Relaxed crystal structures

SmOI (P4/nmm), relaxed in r2SCAN:
{"group": "P4/nmm", "origin": 2, "cell": {"a": 4.02, "c": 9.578}, "sites": [["Sm", "2c", 0.25, 0.25, 0.1185], ["O", "2a", 0.75, 0.25, 0], ["I", "2c", 0.25, 0.25, 0.6829]]}

SmOBr (P4/nmm), relaxed in r2SCAN:
{"group": "P4/nmm", "origin": 2, "cell": {"a": 3.934, "c": 8.436}, "sites": [["Sm", "2c", 0.25, 0.25, 0.1393], ["O", "2a", 0.75, 0.25, 0], ["Br", "2c", 0.25, 0.25, 0.6679]]}

SmLuO2I2 (P4mm), relaxed in r2SCAN:
{"group": "P4mm", "cell": {"a": 3.937, "c": 9.55}, "sites": [["Sm", "1a", 0, 0, 0.1255], ["Lu", "1b", 0.5, 0.5, 0.8953], ["O", "2c", 0.5, 0, 0.0023], ["I", "1b", 0.5, 0.5, 0.3257], ["I", "1a", 0, 0, 0.6963]]}

LaSmO2I2 (Pmma), relaxed in r2SCAN:
{"group": "Pmma", "cell": {"a": 5.787, "b": 5.791, "c": 9.579}, "sites": [["Sm", "2e", 0.25, 0, 0.1159], ["La", "2f", 0.25, 0.5, 0.8739], ["O", "4g", 0, 0.2449, 0], ["I", "2e", 0.25, 0, 0.6789], ["I", "2f", 0.25, 0.5, 0.319]]}

SmAcO2I2 (Pmma), relaxed in r2SCAN:
{"group": "Pmma", "cell": {"a": 5.888, "b": 5.911, "c": 9.613}, "sites": [["Sm", "2e", 0.25, 0, 0.1113], ["Ac", "2f", 0.25, 0.5, 0.8651], ["O", "4g", 0, 0.2398, 0], ["I", "2e", 0.25, 0, 0.6743], ["I", "2f", 0.25, 0.5, 0.3226]]}

SmYO2Br2 (Pmma), relaxed in r2SCAN:
{"group": "Pmma", "cell": {"a": 5.498, "b": 5.5, "c": 8.523}, "sites": [["Sm", "2e", 0.25, 0, 0.1408], ["Y", "2f", 0.25, 0.5, 0.871], ["O", "4g", 0, 0.2531, 0], ["Br", "2e", 0.25, 0, 0.6728], ["Br", "2f", 0.25, 0.5, 0.3283]]}

La2SmO3I3 (Cmme), relaxed in r2SCAN:
{"group": "Cmme", "cell": {"a": 17.465, "b": 5.822, "c": 9.573}, "sites": [["Sm", "4g", 0, 0.25, 0.1154], ["La", "8n", 0.3341, 0.25, 0.1253], ["O", "8h", 0.0814, 0, 0], ["O", "4a", 0.25, 0, 0], ["I", "4g", 0, 0.25, 0.6804], ["I", "8n", 0.3366, 0.25, 0.6786]]}

LaSmO2I2 (P4mm), relaxed in r2SCANh:
{"group": "P4mm", "cell": {"a": 4.087, "c": 9.48}, "sites": [["Sm", "1a", 0, 0, 0.1148], ["La", "1b", 0.5, 0.5, 0.8706], ["O", "2c", 0.5, 0, -0.0019], ["I", "1b", 0.5, 0.5, 0.3131], ["I", "1a", 0, 0, 0.668]]}

NdSmO2Br2 (Pmma), relaxed in r2SCANh:
{"group": "Pmma", "cell": {"a": 5.612, "b": 5.613, "c": 8.333}, "sites": [["Sm", "2e", 0.25, 0, 0.1383], ["Nd", "2f", 0.25, 0.5, 0.8543], ["O", "4g", 0, 0.2477, 0], ["Br", "2e", 0.25, 0, 0.6638], ["Br", "2f", 0.25, 0.5, 0.3356]]}

La2SmO4I (P4/mmm), relaxed in r2SCAN:
{"group": "P4/mmm", "cell": {"a": 4.091, "c": 9.723}, "sites": [["Sm", "1a", 0, 0, 0], ["La", "2h", 0.5, 0.5, 0.2501], ["O", "4i", 0, 0.5, 0.1441], ["I", "1b", 0, 0, 0.5]]}
